Relaxed crystal structures

RbKWO4 (C2/m), relaxed in r2SCAN:
{"group": "C2/m", "cell": {"a": 12.583, "b": 6.204, "c": 7.501, "beta": 113.21}, "sites": [["W", "4i", 0.1694, 0, 0.2288], ["Rb", "4i", 0.5015, 0, 0.2373], ["K", "4i", 0.8367, 0, 0.2526], ["O", "4i", 0.3171, 0, 0.3947], ["O", "4i", 0.0738, 0, 0.3524], ["O", "8j", 0.145, 0.2339, 0.0804]]}

RbKWO4 (C2/m), relaxed in PBEsol:
{"group": "C2/m", "cell": {"a": 12.684, "b": 6.144, "c": 7.819, "beta": 118.2}, "sites": [["W", "4i", 0.1781, 0, 0.2231], ["K", "4i", 0.5146, 0, 0.2337], ["Rb", "4i", 0.8491, 0, 0.2547], ["O", "4i", 0.3368, 0, 0.3748], ["O", "4i", 0.0992, 0, 0.3611], ["O", "8j", 0.1395, 0.2373, 0.0741]]}

CsKWO4 (Cmcm), relaxed in r2SCAN:
{"group": "Cmcm", "cell": {"a": 6.571, "b": 10.96, "c": 8.515}, "sites": [["K", "4b", 0, 0.5, 0], ["Cs", "4c", 0, 0.1824, 0.25], ["W", "4c", 0, 0.8364, 0.25], ["O", "8g", 0.2215, 0.9316, 0.25], ["O", "8f", 0, 0.74, 0.0825]]}

CsKWO4 (Cmcm), relaxed in r2SCAN:
{"group": "Cmcm", "cell": {"a": 7.199, "b": 11.068, "c": 8.174}, "sites": [["Cs", "4b", 0, 0.5, 0], ["K", "4c", 0, 0.1778, 0.25], ["W", "4c", 0, 0.8622, 0.25], ["O", "8g", 0.1986, 0.9587, 0.25], ["O", "8f", 0, 0.7703, 0.0714]]}

RbKWO4 (Cm), relaxed in r2SCAN:
{"group": "Cm", "cell": {"a": 12.584, "b": 6.205, "c": 7.706, "beta": 115.68}, "sites": [["W", "2a", 0.175, 0, 0.226], ["W", "2a", 0.8247, 0, 0.7731], ["Rb", "2a", 0.509, 0, 0.2426], ["K", "2a", 0.4918, 0, 0.7742], ["K", "2a", 0.8416, 0, 0.2457], ["Rb", "2a", 0.1534, 0, 0.7403], ["O", "2a", 0.3262, 0, 0.3961], ["O", "2a", 0.6683, 0, 0.6343], ["O", "2a", 0.0795, 0, 0.3424], ["O", "2a", 0.9016, 0, 0.6258], ["O", "4b", 0.1483, 0.2344, 0.0795], ["O", "4b", 0.8631, 0.234, 0.9211]]}

RbKWO4 (P3m1), relaxed in r2SCAN:
{"group": "P3m1", "cell": {"a": 6.314, "c": 8.045}, "sites": [["K", "1a", 0, 0, 0], ["Rb", "1a", 0, 0, 0.5001], ["W", "1b", "1/3", "2/3", 0.2952], ["O", "1b", "1/3", "2/3", 0.5156], ["K", "1b", "1/3", "2/3", 0.8299], ["W", "1c", "2/3", "1/3", 0.7053], ["O", "1c", "2/3", "1/3", 0.4854], ["Rb", "1c", "2/3", "1/3", 0.1553], ["O", "3d", 0.1815, 0.8185, 0.2147], ["O", "3d", 0.8188, 0.1812, 0.7854]]}

RbKWO4 (Cmcm), relaxed in r2SCAN:
{"group": "Cmcm", "cell": {"a": 6.506, "b": 10.612, "c": 8.304}, "sites": [["Rb", "4c", 0, 0.309, 0.25], ["K", "4a", 0, 0, 0], ["W", "4c", 0, 0.6536, 0.25], ["O", "8f", 0, 0.248, 0.5774], ["O", "8g", 0.2238, 0.5555, 0.25]]}

CsRb2KW2O8 (P-3m1), relaxed in r2SCAN:
{"group": "P-3m1", "cell": {"a": 6.431, "c": 8.177}, "sites": [["Cs", "1a", 0, 0, 0], ["Rb", "2d", "1/3", "2/3", 0.3332], ["K", "1b", 0, 0, 0.5], ["W", "2d", "1/3", "2/3", 0.7846], ["O", "2d", "1/3", "2/3", 0.0013], ["O", "6i", 0.184, 0.816, 0.706]]}
